Relaxed surfaces of WNi8Mn4Cd8 (P4/m)

Miller indices refer to the conventional cell with roughly a = 10.7 Å, c = 3.0 Å. A slab's termination, or an adsorbate's site, needn't be the most stable one. Unless it was free, the lattice is the bulk crystal's, which may come from another functional.

A (100) slab (8 Cd, 4 Mn, 8 Ni and 1 W atoms, net moment 16.2 μB), relaxed in r2SCAN:
21
Lattice="2.9777 0 0 0 10.8637 0 0 0 23.9447" pbc="T T F"
Cd 1.489 9.522 7.369
Ni 0 0.678 8.028
Cd 1.489 2.81 8.11
Cd 1.489 7.093 9.064
Ni 0 9.229 9.643
Mn 1.489 0.361 9.919
Ni 0 2.336 10.337
Cd 1.489 4.575 10.512
Ni 0 6.707 11.255
Mn 1.489 8.722 11.606
W 0 0 11.972
Mn 1.489 2.142 12.338
Ni 0 4.156 12.689
Cd 1.489 6.289 13.433
Ni 0 8.528 13.608
Mn 1.489 10.503 14.026
Ni 0 1.635 14.301
Cd 1.489 3.77 14.881
Cd 1.489 8.053 15.835
Ni 0 10.185 15.916
Cd 1.489 1.341 16.576

A (211) slab (40 Cd, 20 Mn, 40 Ni and 5 W atoms, net moment 81.6 μB), relaxed in r2SCAN:
105
Lattice="11.2644 0 0 -1.5743 12.2885 0 0 0 27.4967" pbc="T T F"
Cd 6.919 2.557 7.096
Cd 5.977 7.811 7.511
Mn 0.024 4.067 7.751
Ni 6.536 5.187 7.756
Cd 3.756 5.837 8.024
Cd 9.675 8.951 8.086
Ni 10.316 6.293 8.173
Ni 4.82 3.526 8.309
Mn 9.515 1.6 8.382
W 8.781 4.172 8.575
Ni 8.439 11.298 8.63
Cd 2.436 2.726 8.971
Mn 8.095 6.701 8.967
Cd 5.945 11.555 9.04
Cd 0.725 0.468 9.332
Cd 0.868 7.704 9.323
Ni 7.36 9.21 9.257
Ni 1.565 5.17 9.355
Ni 7.384 1.804 9.536
Mn 6.528 4.086 9.833
Ni -0.11 2.904 9.868
Ni 5.82 6.476 9.927
Cd 4.885 9.044 10.031
Cd 4.876 1.701 10.205
Mn 10.519 5.27 10.272
Ni 4.081 4.333 10.511
Ni 9.726 7.655 10.547
Ni 9.539 0.439 10.61
Cd 3.224 6.82 10.717
Cd 9.282 10.332 10.796
Mn 8.921 2.912 10.988
W 8.145 5.398 11.231
Mn 7.371 7.897 11.414
Ni 6.656 10.294 11.58
Cd 1.661 3.937 11.683
Cd 7.079 0.446 11.768
Ni 0.814 6.475 11.796
Ni 6.616 3.065 11.997
Cd 0.161 9.024 12.066
Cd -0.012 1.691 12.246
Mn 5.676 5.427 12.167
Ni 5.068 7.823 12.402
Ni 10.376 4.241 12.516
Cd 4.152 10.347 12.605
Mn 9.786 6.648 12.842
Cd 4.116 2.991 12.865
Ni 3.338 5.537 13.027
Ni 8.909 8.992 13.06
Cd 8.297 11.654 13.163
Ni 8.797 1.819 13.285
Cd 2.509 8.043 13.3
Mn 8.099 4.217 13.605
W 7.329 6.711 13.748
Mn 6.559 9.206 13.892
Cd 0.884 5.379 14.197
Ni 5.86 11.604 14.211
Cd 6.36 1.769 14.334
Ni 5.749 4.431 14.437
Ni 0.054 7.886 14.47
Cd -0.724 10.432 14.632
Mn 4.871 6.774 14.654
Cd 10.505 3.076 14.892
Ni 4.282 9.181 14.981
Ni 9.589 5.6 15.095
Mn 8.981 7.996 15.33
Cd 3.405 11.732 15.251
Cd 3.232 4.399 15.431
Ni 8.041 10.358 15.5
Cd 9.152 0.688 15.729
Ni 2.579 6.947 15.701
Cd 1.731 9.486 15.814
Ni 8.002 3.129 15.917
Mn 7.286 5.525 16.083
W 6.512 8.025 16.266
Mn 5.736 10.51 16.508
Cd 5.375 3.09 16.701
Cd 0.169 6.602 16.78
Ni 6.693 0.695 16.887
Ni 4.931 5.767 16.949
Ni -0.688 9.089 16.986
Mn 4.138 8.153 17.224
Cd -1.483 11.722 17.292
Cd 9.773 4.379 17.466
Ni 8.838 6.946 17.57
Ni 3.503 10.518 17.629
Mn 8.129 9.336 17.663
Ni 7.273 11.619 17.961
Ni 1.828 8.253 18.142
Cd 4.242 0.666 18.165
Ni 7.297 4.213 18.24
Cd 2.525 5.718 18.174
Cd 8.712 1.868 18.457
Mn 6.562 6.722 18.53
Cd 0.957 10.697 18.526
Ni 6.218 2.125 18.867
W 5.876 9.251 18.921
Mn 5.142 11.822 19.115
Ni 9.837 9.896 19.188
Ni 4.341 7.129 19.324
Cd 4.982 4.472 19.411
Cd -0.364 7.586 19.473
Ni 8.121 8.236 19.74
Mn 3.368 9.355 19.746
Cd 8.68 5.611 19.986
Cd 7.739 10.865 20.401

A (231) slab (40 Cd, 20 Mn, 40 Ni and 5 W atoms, net moment 80.2 μB), relaxed in r2SCAN:
105
Lattice="12.3889 0 0 4.2942 13.3933 0 0 0 23.4517" pbc="T T F"
Cd 10.222 8.848 6.715
Cd 6.381 0.312 7.174
Cd 9.379 2.949 7.255
Cd 2.021 4.261 7.339
Cd 4.508 7.533 7.3
Cd 7.59 10.313 7.332
Cd 3.99 2.063 7.414
Cd 11.857 6.264 7.397
Mn 12.618 11.327 7.415
Mn 5.525 12.554 7.43
Mn 11.46 1.058 7.464
Mn 14.869 9.417 7.462
W 15.262 11.929 7.461
Ni 9.02 0.351 7.594
Ni 4.899 10.155 7.612
Ni 10.07 11.242 7.611
Ni 1.437 1.632 7.723
Ni 11.926 3.531 7.653
Ni 12.581 8.797 7.664
Ni 8.134 12.893 7.736
Ni 14.37 6.998 7.868
Cd 7.681 1.734 9.449
Ni 11.61 12.47 9.425
Cd 3.474 5.651 9.508
Cd 6.072 8.801 9.511
Ni 13.77 10.374 9.459
Ni 6.3 11.461 9.539
W 0.015 0.008 9.611
Mn 2.596 0.505 9.623
Ni 5.093 0.958 9.638
Ni 10.372 1.933 9.587
Cd 5.477 3.569 9.623
Cd 10.58 4.645 9.563
Ni 13.229 5.123 9.568
Ni 3.361 8.365 9.606
Cd 11.116 9.823 9.583
Mn 3.826 10.858 9.632
Mn 14.135 12.87 9.626
Mn 12.798 2.605 9.654
Ni 2.868 3.021 9.726
Cd 9.014 11.709 9.855
Cd 13.129 7.82 9.968
Ni 8.746 0.595 11.625
Cd 9.074 3.209 11.612
Cd 4.848 7.137 11.579
Ni 15.272 11.941 11.64
Mn 11.232 1.044 11.742
W 1.431 1.527 11.726
Mn 4.019 2.01 11.71
Ni 11.768 3.464 11.68
Mn 1.809 4.125 11.702
Ni 4.874 9.853 11.677
Cd 7.506 10.334 11.673
Cd 12.647 11.363 11.664
Mn 5.348 12.322 11.75
Ni 6.506 2.459 11.826
Ni 4.274 4.506 11.811
Cd 6.899 5.084 11.788
Cd 12.04 6.114 11.779
Ni 2.283 6.594 11.775
Ni 7.778 12.983 11.772
Cd 10.472 13.238 11.84
Cd 14.698 9.31 11.873
Cd 6.417 8.627 13.484
Cd 10.532 4.738 13.597
Ni 12.384 0.034 13.726
Mn 2.454 0.449 13.798
Ni 10.159 2.096 13.814
Mn 12.656 2.549 13.829
W 2.848 3.046 13.841
Mn 5.411 3.578 13.826
Mn 3.331 5.589 13.82
Ni 3.796 8.083 13.845
Cd 14.069 12.878 13.828
Ni 4.88 1.121 13.864
Ni 13.246 4.987 13.913
Cd 8.43 6.625 13.869
Cd 13.474 7.647 13.941
Cd 3.683 10.796 13.944
Ni 6.317 11.325 13.884
Cd 8.966 11.802 13.889
Cd 7.571 1.32 14.002
Ni 7.936 3.978 14.026
Ni 5.776 6.074 13.993
Ni 5.176 9.449 15.583
Ni 1.426 1.422 15.729
Ni 11.412 3.554 15.716
Ni 9.476 5.206 15.84
Ni 2.258 6.293 15.839
Ni 6.965 7.651 15.788
Ni 7.62 12.916 15.799
Ni 6.232 2.704 15.857
Cd 11.262 0.992 16.037
Mn 3.792 1.996 15.987
Mn 1.632 3.893 16.022
W 4.284 4.518 15.99
Mn 6.928 5.121 16.037
Mn 4.677 7.031 15.989
Cd 11.955 6.135 16.12
Cd 7.689 10.184 16.055
Cd 5.136 12.186 16.113
Cd 5.872 0.105 16.196
Cd 15.038 8.915 16.151
Cd 8.871 2.743 16.278
Cd 9.324 7.599 16.736

A (121) slab (40 Cd, 20 Mn, 40 Ni and 5 W atoms, net moment 84.4 μB), relaxed in r2SCAN with the first 38 atoms held:
105
Lattice="11.2644 0 0 1.5743 12.2885 0 0 0 27.2679" pbc="T T F"
Cd 1.383 10.409 11.33
Ni 8.879 2.553 11.413
Ni 6.321 4.158 11.357
Cd 4.127 8.591 11.44
Ni 11.284 0.814 11.586
Cd 6.393 6.804 11.682
Cd 8.794 5.182 11.795
Ni 3.845 11.254 11.866
Mn 11.2 3.282 12.054
Mn 2.332 1.446 12.282
Ni 11.368 5.742 12.448
Cd 6.348 11.95 12.468
W 2.361 4.027 12.654
Cd 11.214 8.392 12.84
Ni 4.619 2.312 12.861
Mn 2.391 6.608 13.027
Mn 4.788 4.771 13.255
Ni 2.452 9.088 13.443
Cd 7.194 2.872 13.513
Cd 9.594 1.25 13.626
Ni 4.704 7.239 13.722
Ni 7.108 5.5 13.896
Cd 2.17 11.751 13.868
Ni 9.666 3.895 13.951
Cd 4.914 9.933 13.979
Ni 0.806 2.156 14.125
Cd 7.18 8.146 14.221
Cd 9.581 6.524 14.334
Ni 3.058 0.308 14.404
Mn 0.722 4.624 14.593
Mn 3.119 2.788 14.82
Cd 5.561 1.004 15.007
Ni 12.155 7.084 14.986
W 3.149 5.369 15.193
Ni 5.406 3.654 15.4
Cd 12.001 9.734 15.379
Mn 3.178 7.95 15.566
Mn 5.575 6.114 15.793
Cd 2.884 10.897 7.128
Cd 9.252 0.662 7.193
Ni 10.277 3.112 7.622
Cd 10.123 5.839 7.602
W 0.867 1.469 7.798
Mn 1.147 4.246 7.781
Ni 3.044 0.308 7.996
Mn 3.626 2.615 8.093
Cd 5.743 0.455 8.272
Ni 1.147 6.564 8.611
Cd 11.923 9.164 8.634
Cd 3.572 7.487 8.711
Ni 3.164 4.872 8.876
Ni 12.384 11.798 8.935
Cd 8.162 4.178 9.03
Ni 7.914 1.633 9.115
Cd 5.642 5.511 9.065
Ni 5.849 2.933 9.175
Ni 3.04 9.891 9.482
Mn 10.323 1.91 9.647
Cd 5.511 10.696 9.678
Mn 1.63 0.054 9.912
W 1.592 2.652 9.886
Ni 10.673 4.379 9.874
Ni 3.904 1.076 10.277
Cd 10.457 7.083 10.293
Mn 1.589 5.274 10.586
Cd 10.405 12.076 10.746
Mn 4.028 3.485 10.755
Ni 1.717 7.758 10.854
Cd 6.465 1.389 11.185
Ni 3.93 5.938 11.199
Cd 7.959 4.179 16.071
Ni 3.274 10.398 16.098
Cd 10.374 2.619 16.172
Cd 5.853 11.264 16.309
Cd 1.292 0.755 16.383
Ni 5.463 8.575 16.364
Ni 10.401 5.241 16.512
Ni 7.894 6.806 16.529
Ni 1.575 3.454 16.668
Cd 10.353 7.942 16.662
Cd 7.991 9.479 16.748
Ni 3.803 1.608 16.968
Mn 1.477 5.916 17.102
Mn 3.906 4.122 17.247
Ni 1.619 8.37 17.545
Cd 6.348 2.367 17.661
W 3.906 6.67 17.804
Ni 6.141 4.981 17.882
Mn 3.891 9.174 18.247
Ni 4.192 11.673 18.18
Cd 1.695 10.96 18.26
Mn 6.355 7.436 18.456
Ni 6.125 9.984 18.515
Ni 10.981 6.554 18.746
Ni 8.817 7.936 18.699
Cd 11.169 3.975 18.792
Cd 8.569 5.366 18.786
Cd 1.962 1.882 18.986
Ni 2.421 4.62 19.056
Cd 4.908 0.238 19.155
Ni 4.33 2.888 19.177
Cd 11.041 9.115 19.402
Mn 2.06 7.034 19.605
Mn 4.679 5.299 19.818
Cd 8.297 10.192 19.83

A (131) slab (40 Cd, 20 Mn, 40 Ni and 5 W atoms, net moment 79.8 μB), relaxed in r2SCAN with the first 35 atoms held:
105
Lattice="11.2644 0 0 2.3614 13.8652 0 0 0 25.852" pbc="T T F"
Mn 5.575 7.98 11.13
Ni 5.491 10.492 11.137
Ni 5.406 5.49 11.193
Cd 5.561 2.812 11.292
Cd 7.967 11.474 11.462
Ni 7.895 8.814 11.627
Cd 7.981 6.159 11.732
Cd 10.368 9.901 11.87
Ni 10.453 7.246 11.975
Cd 10.381 4.586 12.14
Cd 12.788 13.248 12.31
Ni 12.942 10.57 12.409
Ni 1.593 5.568 12.465
Mn 1.51 8.08 12.472
Cd 1.383 2.873 12.705
Ni 1.665 0.177 12.775
Mn 3.965 11.528 12.82
W 3.936 8.922 12.926
Mn 3.906 6.317 13.032
Cd 4.127 1.106 13.147
Ni 3.845 3.802 13.077
Ni 6.194 7.274 13.443
Mn 6.362 9.764 13.38
Ni 6.278 12.276 13.387
Cd 6.348 4.596 13.542
Cd 8.754 13.259 13.712
Ni 8.683 10.598 13.877
Cd 8.768 7.944 13.982
Cd 11.155 11.685 14.12
Ni 11.24 9.03 14.225
Cd 11.169 6.37 14.39
Cd 11.214 1.167 14.56
Ni 2.381 7.353 14.715
Mn 2.297 9.865 14.722
Ni 2.465 12.355 14.659
Cd 8.848 6.464 7.439
Cd 11.521 9.582 7.642
Mn 11.136 4.506 8.036
Ni 11.397 6.974 8.096
Cd 13.415 13.213 8.127
Cd 8.766 1.425 8.29
Mn 2.467 7.955 8.337
Ni 11.314 2.035 8.364
W 2.35 5.375 8.413
Mn 2.31 2.825 8.486
Ni 2.565 10.493 8.471
Cd 4.933 11.56 8.602
Cd 4.6 1.209 8.818
Mn 4.855 6.307 8.849
Ni 2.011 0.419 9.024
Ni 4.648 8.84 8.98
Ni 4.534 3.851 9.066
Cd 7.098 9.646 9.131
Cd 7.245 4.337 9.296
Ni 7.193 7.046 9.444
Cd 9.604 8.305 9.588
Ni 9.734 3.275 9.774
Ni 9.659 5.634 9.783
Cd 11.996 11.481 10.039
Ni 0.814 3.77 10.203
Ni 12.182 8.773 10.164
Mn 12.035 6.272 10.259
Ni 3.272 12.344 10.52
Mn 3.168 9.776 10.641
Cd 0.223 1.255 10.725
W 3.165 7.138 10.673
Ni 2.949 2 10.784
Mn 3.096 4.552 10.793
Cd 5.777 13.208 10.916
Cd 8.387 1.788 11.471
Cd 8.387 2.191 14.381
Cd 2.094 4.636 14.936
Ni 2.561 1.979 15.068
Cd 5.287 2.724 15.127
Mn 4.775 13.292 15.059
Mn 4.703 8.068 15.211
W 4.707 10.706 15.179
Ni 4.6 5.501 15.332
Ni 4.696 0.209 15.649
Mn 7.1 11.572 15.593
Ni 6.954 9.072 15.688
Cd 7.14 6.364 15.813
Ni 7.041 0.704 16.078
Ni 9.477 12.21 16.069
Cd 9.532 9.539 16.264
Ni 11.942 10.799 16.408
Cd 11.891 13.508 16.556
Cd 12.038 8.198 16.721
Ni 0.976 0.128 16.786
Ni 3.499 3.56 16.828
Ni 3.224 9.004 16.872
Cd 0.91 2.77 17.034
Mn 3.016 11.537 17.003
Cd 2.939 6.284 17.25
Mn 3.2 1.154 17.366
Ni 5.307 7.351 17.381
W 5.522 12.469 17.439
Ni 5.46 1.944 17.488
Mn 5.405 9.889 17.515
Cd 8.008 2.554 17.562
Cd 5.721 4.631 17.725
Ni 7.739 10.871 17.756
Mn 7.999 13.338 17.816
Cd 7.615 8.262 18.21
Cd 10.287 11.38 18.413

A (221) slab (40 Cd, 20 Mn, 40 Ni and 5 W atoms, net moment 80.2 μB), relaxed in r2SCAN:
105
Lattice="12.3889 0 0 2.8628 12.0536 0 0 0 25.9926" pbc="T T F"
Cd 3.586 11.438 7.023
Cd 6.461 0.912 7.412
Cd 11.543 2.008 7.492
Mn 11.341 11.051 7.842
Cd 6.24 10.218 7.924
Ni 9.01 1.384 8.02
Ni 13.639 11.658 8.024
Mn 13.631 9.182 8.138
Ni 8.928 10.459 8.16
Cd 3.119 6.815 8.293
W 10.969 8.601 8.298
Mn 8.315 8.096 8.393
Ni 3.787 9.289 8.371
Cd 12.623 4.316 8.714
Mn 10.419 6.087 8.685
Ni 12.878 6.885 8.745
Ni 5.706 7.735 8.739
Cd 5.46 5.173 8.825
Ni 8.013 5.754 9.034
Cd 7.479 3.17 9.054
Ni 10.081 3.563 9.19
Cd 4.862 0.035 9.794
Ni 7.626 0.447 9.79
Ni 12.462 10.472 9.986
Cd 2.767 11.023 10.064
Cd 10.332 0.973 10.19
Ni 2.226 8.411 10.33
Ni 7.533 9.493 10.325
Mn 10.002 10.054 10.255
W 9.517 7.547 10.648
Mn 12.079 8.088 10.6
Cd 4.856 9.254 10.669
Cd 1.847 5.792 10.791
Mn 6.933 7.094 10.776
Ni 11.567 5.684 10.901
Ni 4.439 6.599 10.852
Mn 9.137 4.993 11.03
Cd 4.073 3.999 11.244
Ni 6.667 4.628 11.244
Ni 8.716 2.597 11.437
Cd 11.478 3.119 11.405
Cd 6.164 1.98 11.501
Ni 8.917 11.38 12.088
Cd 11.47 11.892 12.161
Cd 6.319 10.972 12.282
Ni 10.936 9.296 12.425
Cd 13.578 9.907 12.355
Mn 8.483 8.944 12.606
Ni 13.148 7.333 12.751
Cd 3.335 8.015 12.796
Ni 6.073 8.324 12.768
Mn 10.671 6.861 12.922
W 8.095 6.397 12.996
Mn 5.519 5.934 13.071
Ni 10.117 4.471 13.224
Cd 12.854 4.78 13.196
Ni 3.041 5.461 13.242
Mn 7.707 3.851 13.387
Cd 2.611 2.888 13.638
Ni 5.254 3.499 13.568
Cd 9.871 1.823 13.711
Cd 4.719 0.903 13.831
Ni 7.273 1.414 13.904
Cd 10.026 10.815 14.491
Cd 4.712 9.675 14.588
Ni 7.474 10.198 14.555
Ni 9.523 8.167 14.748
Cd 12.117 8.795 14.748
Mn 7.052 7.802 14.962
Ni 11.75 6.196 15.14
Ni 4.623 7.11 15.092
Mn 9.257 5.701 15.216
Cd 1.954 7.002 15.202
Cd 11.333 3.541 15.324
W 6.673 5.247 15.344
Mn 4.11 4.707 15.393
Mn 6.188 2.741 15.738
Ni 8.656 3.302 15.668
Ni 1.574 4.384 15.663
Cd 5.857 11.822 15.802
Cd 1.033 1.772 15.929
Ni 3.727 2.323 16.006
Ni 5.701 0.294 16.202
Cd 8.465 0.706 16.199
Ni 6.108 9.232 16.802
Cd 8.71 9.625 16.939
Ni 8.177 7.04 16.959
Ni 3.311 5.909 17.247
Cd 10.73 7.622 17.168
Ni 10.484 5.06 17.254
Mn 5.77 6.708 17.308
Cd 3.567 8.478 17.279
Ni 12.403 3.506 17.621
Mn 7.875 4.698 17.6
W 5.221 4.193 17.694
Cd 13.07 5.98 17.7
Ni 7.262 2.336 17.832
Mn 2.558 3.613 17.854
Ni 2.55 1.137 17.969
Ni 7.179 11.411 17.972
Cd 9.949 2.577 18.069
Mn 4.849 1.744 18.15
Cd 4.647 10.787 18.5
Cd 9.729 11.883 18.58
Cd 12.603 1.357 18.97

A (121) slab (40 Cd, 20 Mn, 40 Ni and 5 W atoms, net moment 81.6 μB), relaxed in r2SCAN with the first 36 atoms held:
105
Lattice="11.2644 0 0 1.5743 12.2885 0 0 0 27.4544" pbc="T T F"
Ni 11.284 0.814 11.586
Cd 6.393 6.804 11.682
Cd 8.794 5.182 11.795
Ni 3.845 11.254 11.866
Mn 11.2 3.282 12.054
Mn 2.332 1.446 12.282
Ni 11.368 5.742 12.448
Cd 6.348 11.95 12.468
W 2.361 4.027 12.654
Cd 11.214 8.392 12.84
Ni 4.619 2.312 12.861
Mn 2.391 6.608 13.027
Mn 4.788 4.771 13.255
Ni 2.452 9.088 13.443
Cd 7.194 2.872 13.513
Cd 9.594 1.25 13.626
Ni 4.704 7.239 13.722
Ni 7.108 5.5 13.896
Cd 2.17 11.751 13.868
Ni 9.666 3.895 13.951
Cd 4.914 9.933 13.979
Ni 0.806 2.156 14.125
Cd 7.18 8.146 14.221
Cd 9.581 6.524 14.334
Ni 3.058 0.308 14.404
Mn 0.722 4.624 14.593
Mn 3.119 2.788 14.82
Cd 5.561 1.004 15.007
Ni 12.155 7.084 14.986
W 3.149 5.369 15.193
Ni 5.406 3.654 15.4
Cd 12.001 9.734 15.379
Mn 3.178 7.95 15.566
Mn 5.575 6.114 15.793
Ni 3.239 10.43 15.982
Cd 7.981 4.214 16.052
Cd 9.065 0.308 7.358
Cd 10.088 5.659 7.48
Ni 9.938 2.926 7.637
W 0.701 1.146 7.747
Mn 0.943 3.858 7.921
Ni 3.016 0.03 8
Mn 3.347 2.371 8.155
Cd 5.77 0.454 8.252
Ni 1.089 6.333 8.505
Cd 12.04 9.021 8.562
Ni 3.073 4.743 8.774
Cd 3.418 7.44 8.824
Ni 12.424 11.597 8.928
Cd 8.046 4.319 9.044
Ni 7.944 1.795 9.06
Ni 5.715 2.944 9.094
Cd 5.52 5.535 9.054
Ni 3.02 10.018 9.53
Mn 10.502 1.849 9.575
Cd 5.549 10.664 9.773
Mn 1.625 0.175 9.859
Ni 10.597 4.323 9.868
W 1.61 2.7 10.094
Cd 10.496 7.022 10.224
Ni 3.904 1.047 10.264
Mn 1.585 5.271 10.571
Mn 4.017 3.492 10.743
Cd 10.409 12.17 10.684
Ni 1.717 7.78 10.904
Cd 6.449 1.425 11.126
Ni 3.912 5.951 11.203
Ni 8.872 2.574 11.313
Ni 6.353 4.153 11.306
Cd 4.195 8.629 11.436
Cd 12.543 10.426 11.385
Cd 10.372 2.631 16.175
Ni 5.477 8.577 16.337
Cd 5.836 11.266 16.311
Cd 1.288 0.779 16.395
Ni 10.421 5.254 16.518
Ni 7.889 6.81 16.568
Ni 1.574 3.465 16.665
Cd 10.348 7.946 16.659
Cd 7.991 9.5 16.742
Ni 3.785 1.598 16.961
Mn 1.496 5.925 17.099
Mn 3.902 4.123 17.259
Cd 6.322 2.278 17.498
Ni 1.619 8.375 17.536
W 3.918 6.698 17.79
Ni 6.158 4.996 17.928
Mn 3.902 9.223 18.172
Cd 1.7 10.974 18.205
Ni 4.198 11.713 18.18
Mn 6.351 7.49 18.459
Ni 6.135 10.028 18.527
Ni 11.038 6.587 18.746
Ni 8.826 7.985 18.703
Cd 11.183 3.978 18.802
Cd 8.657 5.418 18.815
Cd 2.07 1.971 18.993
Ni 2.416 4.667 19.064
Cd 4.892 0.286 19.219
Ni 4.473 2.963 19.241
Cd 11.055 9.147 19.395
Mn 2.098 7.079 19.608
Cd 8.322 10.249 19.82
Mn 4.582 5.375 19.881
Cd 6.841 3.565 20.09

A (120) slab (24 Cd, 12 Mn, 24 Ni and 3 W atoms, net moment 48.2 μB), relaxed in r2SCAN:
63
Lattice="2.9777 0 0 0 24.2919 0 0 0 33.9622" pbc="T T F"
Cd 1.489 20.209 7.404
Cd 1.489 17.232 7.881
Ni 0 21.747 8.877
Ni 0 18.988 9.322
Ni 0 16.223 9.757
Cd 1.489 23.633 9.872
Mn 1.489 20.657 10.456
Mn 1.489 17.753 10.914
Cd 1.489 14.724 11.266
Ni 0 22.254 11.693
W 0 19.44 12.177
Cd 1.489 5.776 12.282
Ni 0 16.614 12.571
Cd 1.489 2.831 12.669
Cd 1.489 24.213 12.794
Mn 1.489 21.202 13.405
Ni 0 7.275 13.789
Mn 1.489 18.147 13.89
Ni 0 4.461 14.162
Cd 1.489 15.126 14.202
Ni 0 1.482 14.433
Ni 0 22.878 14.567
Cd 1.489 9.139 14.826
Ni 0 19.863 14.935
Mn 1.489 6.112 15.314
Ni 0 16.929 15.52
Mn 1.489 3.115 15.678
Cd 1.489 0.143 16.194
Cd 1.489 21.56 16.368
Ni 0 7.677 16.581
Cd 1.489 18.688 16.865
W 0 4.858 16.981
Cd 1.489 15.321 17.097
Ni 0 2.04 17.382
Cd 1.489 12.449 17.594
Cd 1.489 9.574 17.768
Mn 1.489 6.601 18.284
Ni 0 17.079 18.443
Mn 1.489 3.605 18.648
Ni 0 14.145 19.027
Cd 1.489 0.578 19.137
Ni 0 11.131 19.395
Ni 0 8.235 19.529
Ni 0 5.256 19.8
Cd 1.489 18.882 19.76
Mn 1.489 15.862 20.073
Ni 0 2.442 20.174
Mn 1.489 12.806 20.557
Cd 1.489 9.796 21.168
Cd 1.489 6.886 21.293
Ni 0 17.394 21.391
Cd 1.489 3.941 21.68
W 0 14.568 21.786
Ni 0 11.755 22.269
Cd 1.489 19.285 22.696
Mn 1.489 16.255 23.048
Mn 1.489 13.351 23.506
Cd 1.489 10.376 24.09
Ni 0 17.786 24.205
Ni 0 15.02 24.64
Ni 0 12.262 25.085
Cd 1.489 16.776 26.081
Cd 1.489 13.8 26.558

A (210) slab (24 Cd, 12 Mn, 24 Ni and 3 W atoms, net moment 48.2 μB), relaxed in r2SCAN:
63
Lattice="2.9777 0 0 0 24.2919 0 0 0 33.8067" pbc="T T F"
Cd 1.489 20.255 7.331
Ni 0 18.315 8.212
Cd 1.489 16.21 8.504
Cd 1.489 22.909 8.769
Ni 0 20.774 9.544
Mn 1.489 18.828 10.062
Ni 0 16.919 10.688
Ni 0 23.236 10.875
Cd 1.489 14.747 11.088
Mn 1.489 21.409 11.459
W 0 19.397 12.092
Cd 1.489 10.467 12.18
Mn 1.489 17.331 12.671
Cd 1.489 24.141 12.809
Ni 0 8.534 13.078
Ni 0 15.366 13.221
Cd 1.489 6.436 13.408
Ni 0 21.931 13.404
Cd 1.489 13.129 13.516
Mn 1.489 20.06 14.14
Ni 0 11.055 14.383
Ni 0 18.069 14.543
Mn 1.489 9.105 14.908
Cd 1.489 15.961 15.351
Cd 1.489 22.799 15.47
Ni 0 7.204 15.572
Ni 0 13.731 15.653
Cd 1.489 5.038 16.02
Ni 0 20.671 16.094
Mn 1.489 11.785 16.256
Cd 1.489 18.535 16.714
W 0 9.717 16.903
Cd 1.489 0.898 17.092
Mn 1.489 7.648 17.55
Ni 0 23.055 17.713
Cd 1.489 14.396 17.787
Ni 0 5.703 18.154
Ni 0 12.23 18.235
Cd 1.489 20.927 18.337
Cd 1.489 3.473 18.456
Mn 1.489 10.329 18.899
Ni 0 1.365 19.263
Ni 0 8.379 19.424
Mn 1.489 23.665 19.667
Cd 1.489 6.305 20.291
Cd 1.489 12.997 20.399
Ni 0 21.794 20.402
Ni 0 4.067 20.586
Ni 0 10.899 20.729
Cd 1.489 19.585 20.998
Mn 1.489 2.102 21.136
Cd 1.489 8.966 21.627
W 0 0.036 21.715
Mn 1.489 22.316 22.348
Cd 1.489 4.686 22.719
Ni 0 20.489 22.932
Ni 0 2.515 23.119
Mn 1.489 0.605 23.745
Ni 0 22.951 24.263
Cd 1.489 20.816 25.037
Cd 1.489 3.224 25.302
Ni 0 1.118 25.595
Cd 1.489 23.471 26.476

A (111) slab (32 Cd, 16 Mn, 32 Ni and 4 W atoms, net moment 66.9 μB), relaxed in r2SCAN with the first 33 atoms held:
84
Lattice="11.2644 0 0 0.7871 11.2368 0 0 0 26.3265" pbc="T T F"
Ni 7.348 6.147 11.159
Mn 8.932 10.731 11.224
Ni 9.6 4.283 11.305
Mn 11.329 8.891 11.417
Cd 2.471 6.982 11.594
Cd 4.871 5.376 11.85
Cd 7.137 3.581 12.018
Ni 6.645 10.018 11.984
W 8.903 8.301 12.17
Cd 9.881 1.785 12.321
Ni 11.161 6.584 12.356
Cd 1.67 11.226 12.489
Cd 4.071 9.62 12.745
Mn 6.477 7.711 12.923
Ni 7.419 1.083 13.034
Mn 8.874 5.871 13.116
Ni 10.458 10.455 13.18
Cd 11.315 4.091 13.337
Ni 1.598 8.722 13.404
Ni 4.156 7.146 13.712
Cd 4.917 0.541 13.779
Ni 6.561 5.413 13.936
Mn 8.145 9.997 14
Ni 8.813 3.549 14.082
Mn 10.542 8.157 14.193
Cd 1.684 6.248 14.371
Cd 4.084 4.642 14.627
Cd 6.35 2.847 14.795
Ni 5.858 9.284 14.76
W 8.116 7.567 14.946
Cd 9.094 1.051 15.098
Ni 10.374 5.85 15.132
Cd 0.883 10.492 15.266
Mn 8.076 9.167 7.395
Mn 10.409 7.338 7.59
Cd 1.519 5.616 7.799
Cd 6.537 1.856 8.218
Ni 5.924 8.574 8.391
Mn 8.912 0.232 8.472
Ni 8.164 6.909 8.475
Ni 10.373 5.157 8.7
Cd 3.314 7.776 8.742
Mn 0.867 9.627 8.654
Cd 5.682 6.067 9.006
Cd 7.946 4.279 9.117
Ni 7.419 10.69 9.216
Cd 10.625 2.553 9.399
W 9.721 9.067 9.352
Cd 1.606 0.716 9.645
Ni 0.71 7.36 9.591
Cd 4.811 10.438 9.849
Mn 7.31 8.444 10.221
Ni 8.23 1.816 10.273
Mn 9.664 6.637 10.392
Ni 11.238 11.222 10.376
Cd 0.872 4.776 10.595
Ni 2.403 9.451 10.596
Ni 4.952 7.912 10.921
Cd 5.694 1.26 10.999
Cd 3.332 9.048 15.565
Mn 5.699 6.889 15.651
Ni 6.671 0.205 15.839
Mn 8.138 5.188 15.783
Ni 9.617 9.795 15.881
Cd 10.583 3.401 16.212
Ni 0.819 8.012 16.24
Ni 3.311 6.572 16.328
Ni 8.104 3.028 16.759
Ni 6.062 4.576 16.846
Mn 9.734 7.525 16.791
Mn 7.319 9.055 16.802
Cd 5.191 10.809 17.038
Cd 1.088 5.414 17.198
Ni 5.091 8.155 17.542
Cd 6.013 1.961 17.734
Ni 9.569 5.386 17.744
W 7.263 6.578 17.704
Ni 8.593 10.747 17.87
Cd 9.528 1.433 18.193
Cd 11.071 9.826 18.202
Cd 2.456 8.106 18.348
Cd 4.474 5.739 18.448
Ni 11.158 7.272 18.57
Ni 8.74 8.343 18.689
